Relaxed point defects in LaNiSb (P63/mmc)

Each is one defect in a periodic cell, named by the atoms that it adds and removes. Nearby atoms may have rearranged, and its site needn't be the most stable one. Unless it was free, the lattice is the bulk crystal's, which may come from another functional.

One interstitial H atom (HLa6Ni6Sb6), relaxed in r2SCAN with the lattice free:
19
Lattice="-6.5668 -3.7914 0 6.5669 -3.7914 0 0 0 8.6798" pbc="T T T"
Sb -4.31 -2.516 2.108
Sb 0.068 -2.516 2.108
Sb -2.121 -6.307 2.25
Ni -4.304 -5.047 2.155
Ni 0.063 -5.047 2.155
Ni -2.121 -1.246 2.155
La -6.516 -3.77 4.306
La -2.121 -3.799 4.306
La 2.274 -3.77 4.306
Sb -4.332 -5.03 6.409
Sb 0.091 -5.03 6.409
Sb -2.121 -1.278 6.409
Ni -4.31 -2.516 6.553
Ni 0.068 -2.516 6.553
Ni -2.121 -6.307 6.699
H -2.121 -6.307 8.253
La 0.002 -7.533 8.629
La -2.121 -3.856 8.629
La 2.324 -3.741 8.629
